Relaxed surfaces of LiCdAsO4 (Pnma)

Miller indices refer to the conventional cell with roughly a = 10.9 Å, b = 6.4 Å, c = 5.0 Å. A slab's termination, or an adsorbate's site, needn't be the most stable one. Unless it was free, the lattice is the bulk crystal's, which may come from another functional.

A (201) slab (12 As, 12 Cd, 12 Li and 48 O atoms), relaxed in r2SCAN+rVV10 with the first 34 atoms held:
84
Lattice="6.3247 0 0 0 14.7841 0 0 0 25.9627" pbc="T T F"
O 1.581 1.539 10.867
O 1.581 8.932 10.865
Li 0 0 11.144
Li 3.162 0 11.144
O 4.744 5.852 11.422
O 4.744 13.245 11.42
Cd 1.581 11.218 11.454
O 1.581 6.173 11.604
O 1.581 13.46 11.721
As 1.581 7.794 12.092
O 3.416 11.069 12.703
O 6.072 11.069 12.703
As 4.744 12.145 12.682
O 3.416 3.591 12.799
O 6.072 3.591 12.799
Cd 4.744 9.113 12.885
Li 0 5.739 12.981
Li 3.162 5.739 12.981
Cd 1.581 2.365 13.078
O 0.253 7.886 13.164
O 2.909 7.886 13.164
O 0.253 0.408 13.26
O 2.909 0.408 13.26
As 1.581 14.116 13.281
As 4.744 3.683 13.87
O 4.744 12.801 14.242
O 4.744 5.304 14.358
Cd 4.744 0.259 14.509
O 1.581 5.625 14.541
O 1.581 13.016 14.542
Li 0 11.477 14.819
Li 3.162 11.477 14.819
O 4.744 2.545 15.097
O 4.744 9.938 15.096
O 1.581 12.308 7.252
Li 6.125 2.772 7.646
O 4.752 1.582 7.67
O 1.581 9.465 7.949
Cd 1.567 14.356 7.972
O 1.465 1.77 8.064
As 1.58 11.067 8.381
As 4.734 0.603 8.987
O 6.021 14.245 9.076
O 3.424 14.283 9.079
O 3.358 6.9 9.164
O 6.137 6.881 9.16
Cd 4.738 12.337 9.348
O 0.243 3.654 9.417
Li 0.203 8.885 9.389
Li 2.965 8.886 9.387
As 1.6 2.587 9.548
Cd 1.59 5.647 9.476
O 0.246 11.192 9.48
O 2.917 11.193 9.478
O 2.865 3.713 9.586
As 4.749 6.962 10.131
O 4.746 1.314 10.531
O 4.757 8.598 10.635
Cd 4.749 3.585 10.807
Cd 1.586 7.892 15.156
O 1.595 2.879 15.328
O 1.584 10.163 15.432
As 1.586 4.515 15.832
O 6.027 7.764 16.377
As 4.763 8.891 16.415
O 3.408 0.285 16.482
O 6.08 0.284 16.485
Cd 4.753 5.83 16.487
O 3.405 7.823 16.545
Li 3.365 2.592 16.574
Li 6.127 2.591 16.576
Cd 1.575 13.924 16.614
O 0.196 4.577 16.798
O 2.975 4.597 16.802
O 0.262 11.978 16.884
O 2.858 12.016 16.887
As 1.572 10.874 16.975
As 4.742 0.41 17.582
O 4.627 9.707 17.899
O 4.744 2.012 18.014
Cd 4.729 11.906 17.991
Li 2.963 8.705 18.316
O 1.59 9.895 18.293
O 4.744 13.953 18.71

A (101) slab (12 As, 12 Cd, 12 Li and 48 O atoms), relaxed in r2SCAN+rVV10:
84
Lattice="6.3247 0 0 0 12.0512 0 0 0 27.907" pbc="T T F"
Li 3.383 11.667 7.499
O 3.354 3.769 7.598
O 6.117 3.995 7.663
Li 0.116 5.879 7.704
O 4.73 10.519 7.921
O 1.68 10.846 8.128
Cd 1.55 2.917 8.412
As 4.657 4.279 8.514
O 4.753 5.98 8.639
O 1.469 6.569 8.83
O 2.922 0.964 8.897
Cd 1.616 8.798 8.877
O 0.297 1.098 9.032
As 1.557 0.004 9.323
As 4.758 9.996 9.479
O 3.463 8.959 9.931
O 6.06 8.961 9.886
O 4.678 3.593 10.075
Cd 4.732 1.303 10.234
O 1.563 4.085 10.3
As 1.542 5.769 10.32
Cd 4.735 7.117 10.57
O 4.767 11.136 10.734
O 1.576 11.425 10.878
O 0.224 6.131 11.333
O 2.882 6.167 11.279
Li 3.218 3.994 11.584
Li 6.315 4.015 11.745
Li 3.211 10.019 11.727
Li 6.302 10.021 11.722
O 3.384 1.912 12.119
O 6.043 1.916 12.147
O 4.755 8.63 12.471
O 1.583 8.922 12.628
Cd 1.556 0.833 12.776
As 4.704 2.315 13.132
O 4.707 4.009 13.138
Cd 1.581 6.723 13.183
O 1.526 4.383 13.272
O 0.264 11.058 13.533
O 2.905 11.061 13.517
As 1.589 10.04 13.899
As 4.751 7.977 14.008
O 3.426 6.959 14.374
O 6.067 6.956 14.39
O 4.688 1.583 14.635
Cd 4.743 11.294 14.724
O 1.545 1.956 14.769
As 1.542 3.651 14.775
Cd 4.718 5.133 15.131
O 4.746 9.095 15.279
O 1.592 9.387 15.436
O 2.881 4.049 15.76
O 0.221 4.053 15.788
Li 3.153 1.951 16.162
Li 0.048 7.998 16.18
Li 3.14 7.996 16.185
Li 0.056 1.971 16.323
O 6.044 11.85 16.628
O 3.386 11.886 16.574
O 4.739 6.592 17.029
O 1.605 6.881 17.173
Cd 1.573 10.9 17.337
As 4.704 0.197 17.587
O 4.725 1.881 17.607
Cd 1.569 4.663 17.673
O 1.515 2.373 17.832
O 0.301 9.058 17.976
O 2.897 9.056 18.021
As 1.596 8.021 18.428
As 4.719 5.962 18.584
O 3.459 4.868 18.875
O 6.085 5.002 19.01
Cd 4.778 9.219 19.03
O 4.631 11.448 19.077
O 1.59 12.037 19.268
As 1.495 1.687 19.393
Cd 4.713 3.048 19.495
O 4.843 7.171 19.779
O 1.568 7.498 19.986
Li 3.278 0.086 20.203
O 2.954 1.971 20.243
O 0.192 2.197 20.309
Li 0.221 6.35 20.408

A (010) slab (16 As, 16 Cd, 16 Li and 64 O atoms), relaxed in r2SCAN+rVV10 with the first 44 atoms held:
112
Lattice="9.8885 0 0 0 10.9903 0 0 0 27.0295" pbc="T T F"
O 1.314 0.598 11.934
O 6.259 0.598 11.934
Cd 2.616 2.444 11.934
Cd 7.56 2.444 11.934
O 3.707 4.536 11.934
O 8.652 4.536 11.934
As 0.437 4.562 11.934
As 5.381 4.562 11.934
O 1.158 6.093 11.934
O 6.102 6.093 11.934
Cd 4.801 7.939 11.934
Cd 9.745 7.939 11.934
O 3.709 10.031 11.934
O 8.653 10.031 11.934
As 2.035 10.057 11.934
As 6.98 10.057 11.934
O 1.172 3.777 13.262
O 6.116 3.777 13.262
O 1.3 9.272 13.262
O 6.245 9.272 13.262
Li 0 0 13.515
Li 4.944 0 13.515
Li 2.472 5.495 13.515
Li 7.416 5.495 13.515
O 3.644 1.718 13.768
O 8.588 1.718 13.768
O 3.773 7.213 13.768
O 8.717 7.213 13.768
As 2.909 0.933 15.096
As 7.853 0.933 15.096
O 1.235 0.959 15.096
O 6.179 0.959 15.096
Cd 0.144 3.051 15.096
Cd 5.088 3.051 15.096
O 3.786 4.897 15.096
O 8.731 4.897 15.096
As 4.508 6.429 15.096
As 9.452 6.429 15.096
O 1.237 6.454 15.096
O 6.181 6.454 15.096
Cd 2.328 8.547 15.096
Cd 7.273 8.547 15.096
O 3.63 10.392 15.096
O 8.574 10.392 15.096
Li 4.784 0.298 7.418
Li 7.577 5.793 7.418
O 3.526 1.868 7.484
O 8.834 7.363 7.484
O 8.164 2.21 7.568
O 4.197 7.705 7.568
O 4.119 4.954 8.33
O 8.242 10.449 8.33
As 7.695 1.014 8.64
O 8.933 4.979 8.6
As 4.666 6.509 8.64
O 3.428 10.474 8.6
O 5.992 1.002 8.752
As 2.778 1.052 8.757
Cd 4.986 3.059 8.826
O 6.368 6.497 8.752
As 9.582 6.547 8.757
Cd 7.375 8.554 8.826
O 1.119 1.121 8.882
Cd 9.828 3.017 8.861
O 1.353 6.616 8.882
Cd 2.533 8.512 8.861
O 8.462 1.497 10.117
O 3.599 1.668 10.143
O 3.899 6.992 10.117
O 8.762 7.163 10.143
Li 0.013 0.137 10.352
Li 4.928 0.132 10.405
Li 2.459 5.632 10.352
Li 7.432 5.627 10.405
O 1.14 3.774 10.592
O 6.112 3.777 10.6
O 1.333 9.269 10.592
O 6.249 9.272 10.6
O 3.635 1.714 16.435
O 8.574 1.72 16.431
O 3.787 7.215 16.431
O 8.726 7.209 16.435
Li 2.489 5.383 16.612
Li 9.872 10.878 16.612
Li 7.374 5.41 16.728
Li 4.987 10.905 16.728
O 1.145 3.889 16.881
O 5.999 3.913 16.904
O 1.328 9.384 16.881
O 6.362 9.408 16.904
Cd 2.546 2.463 18.18
Cd 7.354 2.47 18.183
O 8.55 4.364 18.162
Cd 5.006 7.965 18.183
Cd 9.815 7.958 18.18
O 3.811 9.86 18.162
As 0.315 4.459 18.281
O 3.562 4.532 18.294
As 2.157 9.954 18.281
O 8.799 10.027 18.294
As 5.272 4.499 18.365
As 7.089 9.994 18.365
O 1.543 0.541 18.524
O 6.46 0.554 18.479
O 0.929 6.036 18.524
O 5.901 6.049 18.479
O 5.765 3.399 19.513
O 1.076 3.594 19.525
O 6.596 8.894 19.513
O 1.396 9.089 19.525
Li 2.335 5.158 19.634
Li 0.137 10.653 19.634

A (011) slab (12 As, 12 Cd, 12 Li and 48 O atoms), relaxed in r2SCAN+rVV10 with the first 34 atoms held:
84
Lattice="8.028 0 0 0 10.9903 0 0 0 26.0673" pbc="T T F"
Li 0 0 11.086
O 2.006 0.959 11.087
O 6.02 4.536 11.087
Li 4.014 5.495 11.086
O 2.008 6.454 11.085
O 6.022 10.031 11.085
Cd 5.348 2.444 11.947
Cd 1.334 3.051 11.947
O 7.506 7.213 12.165
O 3.492 9.272 12.165
O 7.427 1.718 12.266
O 3.413 3.777 12.266
As 0.977 6.429 12.404
As 4.991 10.057 12.404
Li 2.491 0 13.034
O 4.547 0.598 12.972
O 0.533 4.897 12.972
Li 6.505 5.495 13.034
O 4.45 6.093 13.095
O 0.436 10.392 13.095
As 8.02 0.933 13.663
As 4.006 4.562 13.663
O 1.57 7.213 13.801
O 5.584 9.272 13.801
O 1.491 1.718 13.902
O 5.505 3.777 13.902
Cd 3.649 7.939 14.121
Cd 7.663 8.547 14.121
Li 4.983 0 14.981
O 6.989 0.959 14.982
O 2.975 4.536 14.982
Li 0.969 5.495 14.981
O 6.99 6.454 14.981
O 2.976 10.031 14.981
O 5.045 6.277 7.29
O 0.939 10.832 7.388
Li 6.718 7.065 7.52
O 6.852 8.896 8.067
O 2.481 7.288 8.283
Cd 0.332 2.048 8.373
Cd 4.391 3.286 8.442
O 6.535 3.526 8.443
O 2.518 2.025 8.515
As 3.96 6.522 8.507
As 7.989 10.075 8.483
O 7.158 0.448 9.176
O 3.424 5.006 9.16
O 7.482 6.065 9.16
O 3.533 10.437 9.243
Li 1.525 5.752 9.322
Li 5.42 10.896 9.481
As 7.068 4.531 9.742
As 3.043 0.955 9.754
O 4.63 7.257 9.923
O 0.617 9.405 9.941
O 4.577 1.689 10.04
O 0.563 3.796 9.988
Cd 6.718 7.972 10.243
Cd 2.663 8.601 10.172
Cd 2.279 2.477 15.824
Cd 6.334 3.106 15.895
O 4.42 7.184 16.027
O 4.367 1.761 16.144
O 0.352 3.91 16.126
O 0.406 9.291 16.079
As 5.954 6.45 16.313
As 1.928 10.026 16.325
Li 3.577 5.401 16.586
Li 7.471 0.257 16.745
O 5.464 4.942 16.824
O 1.515 0.57 16.907
O 1.839 5.943 16.891
O 5.573 10.501 16.907
As 5.037 1.027 17.56
As 1.008 4.58 17.584
O 6.479 7.52 17.552
Cd 4.605 8.781 17.625
O 2.462 9.021 17.624
Cd 0.637 7.543 17.695
O 6.516 1.793 17.784
O 2.145 3.401 18
Li 2.279 1.57 18.547
O 0.03 5.337 18.68
O 3.952 0.781 18.778

A (010) slab (8 As, 8 Cd, 8 Li and 32 O atoms), relaxed in r2SCAN+rVV10:
56
Lattice="4.9443 0 0 0 10.9903 0 0 0 27.0295" pbc="T T F"
Li 4.834 0.325 7.374
O 3.597 1.902 7.446
O 4.15 7.702 7.609
O 3.4 10.467 8.478
O 1.123 1.139 8.623
O 3.981 5.024 8.582
As 2.803 1.053 8.668
As 4.634 6.576 8.749
Cd 4.939 3.15 8.848
O 1.354 6.557 8.95
Cd 2.447 8.487 8.857
O 3.527 1.642 10.105
Li 2.505 5.564 10.231
O 3.813 7.113 10.191
Li 4.806 0.066 10.493
O 1.246 9.385 10.522
O 1.194 3.795 10.598
O 3.67 10.045 11.848
O 3.738 4.514 11.918
As 0.467 4.583 11.933
Cd 4.796 7.932 11.947
As 1.997 10.089 11.883
O 1.269 0.628 11.966
Cd 2.613 2.45 11.968
O 1.184 6.107 12.009
O 1.301 9.254 13.202
O 1.195 3.773 13.255
Li 2.527 5.483 13.45
Li 0.055 0.013 13.579
O 3.667 1.722 13.774
O 3.773 7.231 13.828
O 3.657 10.378 15.021
As 2.939 0.912 15.096
O 1.266 0.981 15.111
Cd 0.141 3.045 15.062
O 3.741 4.867 15.064
As 4.469 6.396 15.146
Cd 2.324 8.553 15.083
O 1.198 6.44 15.182
O 3.666 1.7 16.432
Li 2.333 5.429 16.537
O 3.718 7.1 16.507
O 1.34 9.372 16.839
Li 0.033 10.922 16.798
O 1.055 3.854 16.925
O 3.826 9.928 18.08
Cd 2.467 2.345 18.181
Cd 4.919 7.999 18.173
As 2.161 9.909 18.281
O 1.509 0.471 18.447
As 0.331 4.442 18.361
O 3.595 4.356 18.406
O 0.928 6.018 18.552
O 1.678 8.784 19.421
O 1.125 3.593 19.583
Li 2.362 5.17 19.655

A (100) slab (4 As, 4 Cd, 4 Li and 16 O atoms), relaxed in r2SCAN+rVV10:
28
Lattice="4.9443 0 0 0 6.3247 0 0 0 24.7626" pbc="T T F"
Cd 2.857 1.581 7.825
O 3.668 3.444 7.756
O 3.668 6.043 7.756
As 2.975 4.744 8.594
O 1.329 4.744 8.814
O 1.127 1.581 9.146
Li 0.125 3.334 9.564
Li 0.125 6.153 9.564
O 3.742 4.744 10.123
O 3.537 1.581 10.582
As 1.878 1.581 10.689
O 1.16 0.245 11.457
O 1.16 2.918 11.457
Cd 2.305 4.744 11.898
Cd 4.778 1.581 12.865
O 3.632 3.407 13.306
O 3.632 6.08 13.306
As 4.35 4.744 14.073
O 1.065 4.744 14.181
O 1.27 1.581 14.64
Li 2.598 0.171 15.199
Li 2.598 2.991 15.199
O 3.599 4.744 15.616
O 3.801 1.581 15.948
As 0.502 1.581 16.169
Cd 0.385 4.744 16.938
O 1.196 0.282 17.007
O 1.196 2.88 17.007

A (201) slab (20 As, 20 Cd, 20 Li and 80 O atoms), relaxed in r2SCAN+rVV10 with the first 54 atoms held:
140
Lattice="6.3247 0 0 0 14.7841 0 0 0 33.3137" pbc="T T F"
Cd 1.581 2.365 13.078
O 0.253 7.886 13.164
O 2.909 7.886 13.164
O 0.253 0.408 13.26
O 2.909 0.408 13.26
As 1.581 14.116 13.281
As 4.744 3.683 13.87
O 4.744 12.801 14.242
O 4.744 5.304 14.358
Cd 4.744 0.259 14.509
O 1.581 5.625 14.541
O 1.581 13.016 14.542
Li 0 11.477 14.819
Li 3.162 11.477 14.819
O 4.744 2.545 15.097
Cd 1.581 7.911 15.129
O 4.744 9.938 15.096
O 1.581 2.866 15.28
O 1.581 10.153 15.396
As 1.581 4.487 15.768
O 3.416 7.762 16.379
O 6.072 7.762 16.379
As 4.744 8.838 16.357
O 3.416 0.284 16.474
O 6.072 0.284 16.474
Cd 4.744 5.806 16.56
Li 0 2.431 16.657
Li 3.162 2.431 16.657
O 0.253 4.579 16.839
O 2.909 4.579 16.839
Cd 1.581 13.842 16.753
O 0.253 11.885 16.935
O 2.909 11.885 16.935
As 1.581 10.809 16.957
As 4.744 0.376 17.546
O 4.744 9.494 17.918
O 4.744 1.997 18.034
O 1.581 2.318 18.216
O 1.581 9.709 18.218
Cd 4.744 11.736 18.185
Li 0 8.17 18.495
Li 3.162 8.17 18.495
Cd 1.581 4.604 18.805
O 4.744 6.631 18.771
O 4.744 14.022 18.773
O 1.581 14.343 18.955
O 1.581 6.846 19.072
As 1.581 1.18 19.443
As 4.744 5.531 20.033
O 3.416 4.455 20.054
O 6.072 4.455 20.054
O 3.416 11.761 20.15
O 6.072 11.761 20.15
Cd 4.744 2.498 20.236
O 1.579 12.328 7.251
Li 6.108 2.779 7.625
O 4.737 1.585 7.681
O 1.58 9.48 7.935
O 1.453 1.785 8.035
Cd 1.561 14.372 7.986
As 1.578 11.082 8.369
As 4.726 0.603 8.997
O 3.344 6.905 9.097
O 6.15 6.89 9.089
O 3.417 14.286 9.096
O 6.016 14.252 9.09
O 0.233 3.673 9.388
Li 0.212 8.895 9.368
Li 2.955 8.896 9.365
Cd 4.736 12.352 9.405
As 1.59 2.606 9.516
Cd 1.585 5.659 9.5
O 0.244 11.195 9.473
O 2.916 11.194 9.471
O 2.857 3.729 9.565
As 4.749 6.96 10.037
O 4.736 1.32 10.54
O 4.757 8.592 10.563
O 1.562 1.563 10.834
Cd 4.744 3.577 10.785
O 1.584 8.905 10.876
Li 3.171 0.035 11.18
Li 6.304 0.038 11.176
O 4.75 5.835 11.308
Cd 1.579 11.226 11.42
O 4.738 13.276 11.482
O 1.58 6.138 11.667
O 1.58 13.465 11.719
As 1.581 7.77 12.109
O 3.414 11.058 12.685
O 6.07 11.059 12.684
As 4.741 12.131 12.7
O 3.419 3.588 12.793
O 6.065 3.587 12.785
Cd 4.743 9.087 12.786
Li 3.173 5.722 12.955
Li 6.307 5.73 12.957
Li 0.011 13.925 20.359
Li 3.145 13.917 20.357
O 0.257 1.275 20.52
O 2.902 1.276 20.529
Cd 1.581 10.56 20.528
As 1.579 7.516 20.613
O 0.251 8.589 20.628
O 2.907 8.588 20.63
As 4.744 11.877 21.205
O 4.742 6.182 21.594
O 4.742 13.509 21.646
O 1.575 6.371 21.831
Cd 4.742 8.421 21.893
O 1.588 13.812 22.006
Li 0.009 4.828 22.134
Li 3.141 4.825 22.138
O 4.747 10.742 22.438
Cd 1.582 1.286 22.528
O 4.724 3.3 22.48
O 1.574 3.543 22.774
O 1.595 11.055 22.751
As 1.587 12.687 23.276
O 6.019 1.134 23.749
As 4.752 2.257 23.797
O 3.407 8.452 23.841
O 6.079 8.453 23.843
Cd 4.748 13.988 23.814
O 3.396 1.19 23.926
Cd 1.574 7.295 23.909
Li 3.374 10.752 23.946
Li 6.118 10.751 23.949
O 0.255 5.361 24.217
O 2.853 5.395 24.223
O 0.182 12.742 24.217
O 2.988 12.757 24.225
As 1.564 4.26 24.317
As 4.741 8.565 24.944
O 4.616 3.078 25.279
Cd 4.724 5.275 25.328
O 4.742 10.167 25.379
O 1.575 3.278 25.633
Li 2.945 2.084 25.689
O 4.742 7.319 26.063
